Relaxed structures: amorphous Nb35Ti7Te58 oxide

A learned potential made each cell by melting and quenching, and DFT then relaxed it at 0 K.

A cell of the glass, with its volume free (Nb12O70Te18Ti2), relaxed in r2SCAN+rVV10:
102
Lattice="11.4777 0 0 0 11.4777 0 0 0 11.4777" pbc="T T T"
Te 9.519 9.592 0.002
O 0.564 3.74 0.076
Nb 0.692 1.561 0.239
O 1.042 6.241 0.22
Te 1.758 9.388 0.209
O 1.134 11.187 0.332
Nb 8.426 0.991 0.739
O 2.671 1.957 0.74
Te 4.41 2.431 0.912
O 8.688 8.155 0.973
O 8.15 3.055 1.133
O 0.108 8.97 1.375
O 2.833 4.711 1.478
O 4.698 10.208 1.45
O 9.523 10.847 1.485
O 6.903 0.393 1.613
Nb 0.704 5.188 1.86
O 10.516 4.246 1.964
O 0.545 1.766 2.211
Te 3.758 6.156 2.227
O 8.021 5.553 2.279
O 4.718 1.403 2.524
O 11.04 6.63 2.578
O 2.118 6.988 2.55
O 9.174 1.473 2.732
Te 8.801 3.803 2.732
Nb 8.331 7.41 2.706
Te 5.497 11.148 2.91
O 6.861 8.295 3.022
Te 0.119 8.348 3.224
O 9.735 8.705 3.376
O 1.264 4.588 3.585
O 10.99 11.173 3.799
Te 9.11 11.359 3.751
O 4.065 5.363 3.91
O 3.758 10.845 3.895
Nb 0.655 1.284 4
O 2.535 1.869 4.171
O 6.989 2.715 4.46
O 8.276 6.87 4.839
O 11.279 2.546 4.987
Te 2.446 4.553 5.086
O 11.154 7.356 5.193
O 1.513 11.301 5.236
Te 3.243 0.512 5.384
O 9.59 4.529 5.393
O 9.055 0.696 5.467
O 2.281 6.415 5.517
Te 5.76 3.341 5.633
O 5.912 0.104 5.746
Te 8.209 8.748 5.705
O 6.332 8.732 5.934
Te 3.529 8.249 5.951
O 0.776 4.756 6.173
O 6.726 4.895 6.268
Nb 8.482 5.585 6.475
Nb 0.558 6.808 6.629
O 10.657 10.379 6.556
Nb 10.766 3.48 6.745
O 1.783 8.472 6.662
O 4.034 9.905 6.809
O 2.137 1.998 7.009
O 8.532 7.608 7.143
Nb 5.983 10.425 7.079
O 5.896 2.33 7.215
O 7.967 10.302 7.166
Ti 9.429 0.21 7.262
O 4.177 7.155 7.346
O 10.66 1.753 7.386
O 3.298 4.455 7.448
O 10.444 5.849 7.375
O 8.987 3.725 7.525
O 11.074 8.147 8.017
Te 0.253 9.988 8.119
O 8.225 1.373 8.3
O 8.196 5.836 8.53
O 5.71 0.088 8.647
Nb 2.2 2.764 8.619
O 0.411 3.819 8.563
O 1.637 6.387 8.636
Te 3.465 5.828 8.706
Ti 9.607 6.941 8.82
O 5.974 8.993 8.813
O 10.268 10.835 8.962
Nb 5.825 1.894 9.143
O 4.062 2.463 9.141
O 6.862 3.588 9.264
Te 8.64 2.901 9.357
Te 6.622 7.536 9.731
O 1.362 1.638 9.866
O 2.586 4.446 9.937
O 8.444 8.12 9.871
O 10.478 5.922 10.04
O 0.854 9.018 10.146
Nb 0.693 5.093 10.23
O 3.537 9.941 10.491
O 7.535 1.68 10.621
Te 5.295 10.22 11.014
O 8.098 10.738 10.991
O 5.08 1.238 11.097
O 5.811 8.283 11.323
O 10.331 1.453 11.452

A cell of the glass, with its volume free (Nb10O67Te19Ti2), relaxed in r2SCAN+rVV10:
98
Lattice="11.3406 0 0 0 11.3406 0 0 0 11.3406" pbc="T T T"
O 7.497 2.348 0.114
O 7.92 5.199 0.126
Te 6.022 5.641 0.054
O 0.355 10.559 0.14
Te 5.957 1.355 0.525
O 1.503 3.288 0.542
O 9.423 7.253 0.51
O 8.117 9.509 0.457
O 10.212 3.468 0.683
O 9.518 0.813 0.976
O 3.441 5.919 0.991
Nb 1.999 6.997 1.004
O 0.435 5.727 1.125
Te 3.364 3.498 1.209
O 3.437 8.612 1.568
Te 11.324 0.563 1.672
O 3.184 1.634 1.799
O 6.649 6.531 1.795
Te 8.539 6.311 1.869
O 0.721 8.304 1.991
O 5.976 9.309 2.031
O 5.524 3.497 2.138
Te 7.816 9.722 2.28
O 10.532 10.489 2.742
O 1.638 10.99 2.803
O 8.486 8.044 2.872
O 2.852 3.956 2.957
O 2.234 6.547 3.066
Te 4.399 8.799 3.176
O 10.557 1.563 3.413
O 4.26 10.68 3.408
Ti 3.035 0.748 3.47
Nb 0.695 9.204 3.573
Te 0.134 3.432 3.743
O 4.648 1.773 4.037
Nb 5.261 3.503 3.981
O 2.431 8.934 4.133
O 4.699 5.371 4.169
O 1.458 2.151 4.348
Nb 2.784 5.491 4.408
O 8.184 1.181 4.649
O 11.282 7.783 4.746
Nb 10.132 0.183 4.797
O 6.964 3.617 4.823
O 9.851 3.74 4.83
O 9.039 9.872 4.858
O 1.022 4.702 4.953
O 6.531 9.994 5.079
O 0.286 10.547 5.165
O 2.901 0.591 5.505
O 3.502 3.632 5.487
O 8.125 7.01 5.556
Te 8.552 2.605 5.776
O 2.998 6.851 5.791
O 4.259 9.227 5.854
Te 5.173 10.859 6.055
O 10.274 1.426 6.174
Te 2.423 2.273 6.268
Te 6.719 5.953 6.273
Te 8.088 9.199 6.34
Te 10.678 7.04 6.386
Te 2.508 8.527 6.566
O 9.942 8.65 7.035
O 8.205 10.959 7.242
O 5.303 4.284 7.354
O 7.932 5.004 7.389
O 0.928 7.288 7.372
O 6.167 7.24 7.628
O 3.823 1.959 7.651
O 5.586 10.247 7.866
O 3.5 8.114 8.134
O 6.445 1.675 8.37
Nb 5.003 3.1 8.637
Nb 7.192 0.029 8.849
Te 2.956 5.865 8.897
Nb 5.437 8.285 9.081
O 7.287 9.221 9.249
Ti 8.174 4.977 9.265
O 8.933 6.676 9.294
O 9.215 3.537 9.489
O 3.496 4.115 9.475
O 1.979 10.661 9.469
O 6.403 4.532 9.644
Te 0.034 10.988 9.619
O 8.78 0.615 9.652
O 4.453 6.616 9.777
O 10.177 9.237 9.842
O 11.158 1.507 10.259
O 1.741 6.014 10.334
Nb 8.725 8.288 10.338
O 4.446 9.413 10.26
O 6.556 7.318 10.531
O 6.287 11.338 10.61
O 4.87 2.284 10.683
Nb 9.329 2.084 10.86
O 2.029 8.377 10.904
Te 0.237 4.448 11.094
Te 2.867 10.026 11.135

A cell of the glass, with its volume free (Nb12O70Te18Ti2), relaxed in r2SCAN+rVV10:
102
Lattice="11.548 0 0 0 11.548 0 0 0 11.548" pbc="T T T"
O 10.125 6.185 0.099
O 1.991 10.432 0.065
O 0.322 8.091 0.675
Te 7.787 7.491 0.782
O 0.648 2.469 1.001
O 5.432 2.677 1.068
O 4.492 5.245 1.149
O 3.106 7.867 1.064
O 5.974 7.846 1.16
O 8.429 3.531 1.282
Nb 1.49 9.332 1.438
O 9.254 9.907 1.408
Te 2.775 5.983 1.541
Nb 4.746 9.298 1.744
Te 1.841 1.511 2.032
O 0.281 10.685 2.231
O 9.637 1.019 2.291
O 3.181 10.153 2.323
O 2.938 3.087 2.411
O 6.009 10.467 2.468
Nb 8.682 2.777 2.839
Te 10.018 10.825 2.843
O 4.517 1.013 2.906
Te 4.86 2.841 2.889
O 7.025 1.784 3.272
O 10.522 3.547 3.278
O 1.472 8.327 3.278
O 4.543 8.186 3.458
O 6.85 6.498 3.672
O 0.912 1.623 3.789
Nb 6.082 0.115 4.012
O 8.047 4.207 3.995
O 4.215 5.383 4.217
Te 8.642 6.09 4.288
O 8.638 8.2 4.524
Nb 5.272 6.922 4.625
O 7.775 10.997 4.575
O 1.403 4.914 4.684
Te 2.493 9.006 4.681
Te 11.422 2.895 4.78
O 9.905 1.77 5.155
O 5.141 10.519 5.174
O 5.292 1.564 5.304
O 3.184 7.321 5.47
Nb 2.865 5.111 5.634
Nb 8.499 9.541 5.817
O 1.132 8.68 5.979
O 3.389 3.397 6.1
O 8.247 5.847 6.086
O 5.902 8.069 6.074
O 10.113 10.362 6.231
O 5.614 5.648 6.339
O 2.561 0.77 6.582
Ti 4.287 1.829 6.746
Te 6.996 3.741 6.689
O 7.173 10.137 7.043
O 3.477 9.226 7.081
Nb 5.229 10.027 7.099
O 9.192 8.303 7.235
Te 9.647 1.362 7.279
O 11.494 1.811 7.266
O 8.755 3.071 7.3
O 2.305 5.942 7.35
Nb 2.166 7.809 7.486
O 4.936 0.197 7.612
Te 6.648 6.693 7.627
O 5.738 2.697 7.702
Nb 10.536 9.332 8.033
O 0.379 10.748 8.027
Nb 1.49 0.704 8.056
O 7.154 4.869 8.233
O 0.43 7.969 8.227
O 2.769 2.3 8.604
O 5.017 6.577 8.689
O 5.466 9.191 8.92
O 9.278 10.453 8.94
O 10.105 6.15 9.138
O 2.761 11.242 9.196
O 9.619 1.655 9.259
O 2.839 8.063 9.358
Te 6.8 1.046 9.641
O 0.742 1.614 9.921
Te 4.596 7.943 10.039
O 10.486 8.705 10.087
O 4.266 3.674 10.232
Te 2.375 3.021 10.305
Te 9.323 4.933 10.326
O 5.19 0.591 10.401
O 6.939 2.741 10.431
O 10.948 3.867 10.393
Te 11.484 7.093 10.515
Ti 3.491 11.355 10.767
Te 10.664 1.911 10.906
Nb 9.222 10.329 10.875
O 7.878 0.138 10.968
O 7.467 6.221 11.013
O 7.892 8.843 11.052
O 10.703 11.364 11.204
Te 5.704 4.086 11.346
O 2.953 1.535 11.425
O 4.506 9.82 11.438
O 1.929 5.569 11.531

A cell of the glass, with its volume free (Nb10O67Te18Ti3), relaxed in r2SCAN+rVV10:
98
Lattice="11.2253 0 0 0 11.2253 0 0 0 11.2253" pbc="T T T"
O 8.087 7.907 0.079
Te 8.771 4.678 0.152
O 11.191 0.589 0.327
O 6.693 0.38 0.385
O 3.436 4.29 0.384
Te 1.516 4.622 0.395
O 5.893 4.953 0.464
O 10.547 9.249 0.516
O 10.199 6.176 0.647
Nb 7.189 9.725 0.765
O 8.477 2.374 1.096
O 5.467 9.157 1.295
O 2.423 1.319 1.437
Ti 9.783 7.618 1.566
Te 1.975 7.999 1.762
O 1.039 3.617 1.909
Te 4.935 3.923 1.921
O 1.95 6.009 1.964
Te 11.005 10.956 2.009
O 9.199 0.187 2.2
O 8.39 8.896 2.163
O 4.523 5.705 2.508
O 0.213 7.955 2.453
O 2.259 9.806 2.506
Te 5.053 0.065 2.678
O 6.842 10.654 2.695
Ti 9.289 2.157 2.759
O 11.166 1.527 2.985
Nb 1.919 2.207 3.043
O 9.696 3.929 3.039
O 3.411 3.38 3.179
O 9.288 6.581 3.169
O 2.918 7.754 3.497
O 6.135 4.068 3.616
O 5.462 1.496 3.839
Te 10.694 5.446 3.79
Te 3.237 5.88 3.939
O 6.42 8.213 3.986
Nb 7.922 9.443 4.022
O 2.478 0.612 4.067
O 4.572 10.19 4.076
O 8.16 2 4.177
O 9.854 9.617 4.306
Ti 2.669 9.99 4.322
Nb 6.56 2.758 4.858
O 1.458 2.824 4.977
O 11.153 7.092 5.144
O 4.571 6.248 5.196
O 1.017 9.741 5.167
O 7.475 10.886 5.195
Te 6.716 6.95 5.41
O 8.3 8.188 5.525
O 10.331 4.655 5.556
Te 10.708 8.808 5.805
O 7.613 3.999 5.942
O 3.452 9.3 6.023
Te 1.544 1.665 6.448
O 5.594 2.393 6.544
O 1.674 5.431 6.523
O 5.837 7.942 6.73
Te 7.954 0.203 6.974
O 11.153 2.253 7.142
Te 10.983 5.431 7.225
Nb 4.787 9.537 7.217
O 8.143 6.244 7.297
O 9.495 10.481 7.272
Te 3.269 4.776 7.384
O 4.337 0.215 7.531
O 2.821 2.786 7.491
O 6.694 10.223 7.626
Te 7.726 4.477 7.792
O 9.566 4.001 7.955
Nb 4.87 1.846 8.363
O 0.664 4.31 8.502
O 4.037 8.78 8.733
O 4.815 3.794 8.941
O 3.03 5.624 9.03
O 0.938 1.079 9.106
O 6.51 1.43 9.136
Nb 11.052 2.666 9.198
O 6.097 6.255 9.258
O 9.846 8.32 9.273
Te 7.965 7.591 9.373
O 9.448 1.567 9.475
O 8.631 5.793 9.754
O 3.753 1.338 9.906
Te 10.352 10.045 10.005
O 7.646 3.419 10.242
Nb 4.812 5.408 10.182
O 6.23 9.183 10.203
O 8.575 10.6 10.5
Nb 7.892 1.551 10.622
O 1.344 2.915 10.562
Nb 2.08 0.893 10.722
O 10.301 3.815 10.738
Te 4.385 8.993 10.668
O 2.042 10.34 10.692
O 4.149 7.134 10.94

A cell of the glass, with its volume free (Nb12O70Te18Ti2), relaxed in r2SCAN+rVV10:
102
Lattice="11.446 0 0 0 11.446 0 0 0 11.446" pbc="T T T"
O 0.983 1.472 0.17
O 1.989 10.027 0.179
Te 7.759 4.093 0.442
O 7.159 5.944 0.39
Te 4.866 1.813 0.503
O 2.039 6.301 0.469
O 4.543 9.152 0.523
Te 0.284 5.491 0.645
O 9.992 7.916 0.622
O 3.727 0.29 0.804
O 10.247 2.486 0.862
Te 5.657 7.11 0.906
O 6.633 10.538 1.418
O 5.982 4.023 1.665
Te 9.405 9.352 1.65
Te 3.27 9.634 1.836
O 0.623 4.155 1.929
Nb 0.189 2.203 2.158
O 3.281 7.776 2.242
O 5.709 1.336 2.256
O 0.381 0.233 2.398
O 8.045 8.32 2.539
O 2.097 2.316 2.793
O 4.279 5.408 2.946
O 10.818 9.218 2.946
O 1.046 6.599 3.111
O 4.861 9.989 3.175
O 7.9 3.252 3.304
O 8.257 11.031 3.335
Nb 6.208 11.219 3.259
Te 5.993 4.231 3.521
O 6.859 5.919 3.524
O 10.489 2.312 3.56
O 9.703 6.373 3.561
Nb 3.011 6.505 3.731
Nb 0.566 10.59 3.898
Ti 8.171 7.155 4.017
O 1.853 9.229 4.315
Te 2.667 2.161 4.584
O 2.529 4.693 4.617
Te 11.337 6.976 4.561
O 1.848 0.43 4.664
O 5.114 0.986 4.724
Te 8.991 3.146 4.837
O 4.059 7.551 4.863
O 8.666 8.763 5.098
O 10.646 10.94 5.096
O 6.712 10.668 5.209
Nb 8.665 10.928 5.189
O 11.282 5.198 5.264
O 8.515 1.396 5.454
O 1.13 2.811 5.609
O 1.813 6.876 5.624
O 7.323 3.947 5.656
O 8.125 6.53 5.917
Nb 2.89 8.712 5.998
O 4.015 10.224 6.008
Te 1.545 4.677 6.245
Te 5.164 0.22 6.458
O 3.377 3.87 6.896
O 3.539 1.173 7.02
Nb 8.519 8.19 7.046
O 1.346 9.236 6.959
O 8.84 10.268 7.044
O 10.479 7.783 7.113
Nb 7.359 5.116 7.216
O 6.541 8.446 7.199
O 5.712 5.606 7.526
Te 0.958 0.678 7.587
O 3.729 8.042 7.651
O 10.609 0.838 8.138
O 7.933 3.591 8.231
O 1.556 2.316 8.336
O 5.439 2.393 8.39
Nb 3.588 2.762 8.359
O 8.32 6.454 8.356
Te 0.357 8.174 8.437
Te 5.355 7.983 8.604
O 7.942 0.69 8.656
O 8.7 8.829 8.895
O 11.031 9.753 9.011
Nb 9.227 10.761 9.033
O 1.737 11.247 9.108
Ti 7.143 2.291 9.212
O 5.323 9.779 9.283
O 3.396 4.465 9.453
O 10.779 6.906 9.706
O 3.479 1.703 10.21
Te 8.963 6.931 10.285
Te 10.434 2.106 10.441
O 10.141 0.252 10.585
O 8.546 2.385 10.55
O 6.428 3.54 10.636
O 8.024 10.359 10.585
O 9.228 5.018 10.725
O 5.996 0.793 10.808
O 1.079 4.357 10.77
Nb 2.179 0.286 10.89
O 4.498 6.248 11.094
O 6.589 8.208 11.108
Nb 6.275 10.221 11.083
Te 3.117 4.77 11.278

A cell of the glass, with its volume free (Nb10O67Te19Ti2), relaxed in r2SCAN+rVV10:
98
Lattice="11.1905 0 0 0 11.1905 0 0 0 11.1905" pbc="T T T"
O 5.355 6.651 0.096
O 5.58 0.323 0.262
Ti 0.443 6.457 0.472
O 6.959 2.751 0.554
O 0.885 4.539 0.642
O 2.915 0.436 0.749
Nb 7.405 1.04 0.758
O 11.18 8.255 0.97
O 9.926 6.017 1.057
Te 4.482 10.173 1.063
Te 2.964 2.365 1.231
Te 1.17 9.703 1.226
O 6.138 9.039 1.326
O 11.017 10.989 1.292
O 9.139 1.259 1.534
O 5.191 4.324 1.478
Te 8.335 5.332 1.713
O 7.519 7.006 1.898
O 1.288 2.155 2.175
O 10.376 3.171 2.51
O 2.786 4.079 2.501
O 1.355 6.264 2.451
O 6.965 0.505 2.567
Nb 10.655 1.249 2.655
O 4.158 2.015 2.654
Te 3.132 6.943 2.745
Nb 0.773 4.238 2.839
O 4.496 10.491 2.885
Te 8.383 9.163 3.159
Nb 4.555 3.826 3.597
O 0.935 11.187 3.605
O 10.516 5.535 3.688
O 9.47 10.698 3.729
O 6.275 4.905 3.982
O 3.912 5.81 4.008
O 2.619 8.202 4.002
O 6.12 2.488 4.134
Te 6.06 0.459 4.211
O 6.974 9.702 4.305
O 8.808 7.804 4.371
O 1.039 3.557 4.486
O 10.195 1.696 4.621
Te 2.316 0.499 4.765
O 3.791 3.394 5.131
Te 7.422 3.901 5.098
O 11.15 8.093 5.133
Nb 10.014 6.395 5.225
O 7.616 0.898 5.398
Te 9.379 0.32 5.731
O 8.192 5.742 5.735
O 1.519 6.229 5.703
O 2.31 10.097 5.771
O 10.32 4.419 5.922
Te 5.134 8.232 5.859
Nb 1.606 8.291 5.93
O 1.215 1.294 6.02
Nb 0.104 2.954 6.255
O 6.382 4.112 6.642
Te 2.845 5.259 6.612
O 3.517 7.713 6.664
O 6.134 7.092 6.886
O 5.438 9.78 6.944
O 9.533 1.842 6.983
O 1.733 3.801 6.97
O 10.382 6.509 7.166
O 5.19 1.189 7.459
O 0.988 8.307 7.688
Nb 7.318 5.754 7.793
Te 4.514 2.777 8.14
O 8.451 10.253 8.2
O 0.895 0.103 8.343
O 11.128 2.876 8.273
O 8.423 4.227 8.268
O 2.356 5.846 8.411
Te 10.407 7.669 8.602
O 8.422 6.986 8.689
Te 5.574 10.564 8.722
Ti 9.307 2.827 8.813
O 6.039 5.458 9.039
O 3.049 2.021 9.055
O 3.725 10.548 9.091
Nb 2.054 0.35 9.589
O 5.573 2.856 9.715
Te 9.331 10.845 9.693
O 8.451 1.398 9.796
O 11.116 6.428 9.834
Te 3.561 6.621 9.763
O 5.648 8.86 9.762
Te 0.789 3.62 9.999
O 10.108 3.537 10.345
O 3.859 4.835 10.325
O 1.028 1.824 10.61
O 1.356 9.932 10.566
Nb 5.763 4.422 10.964
O 8.068 10.423 11.044
O 2.268 6.968 11.097
Te 6.782 7.899 11.129
O 7.584 5.182 11.162
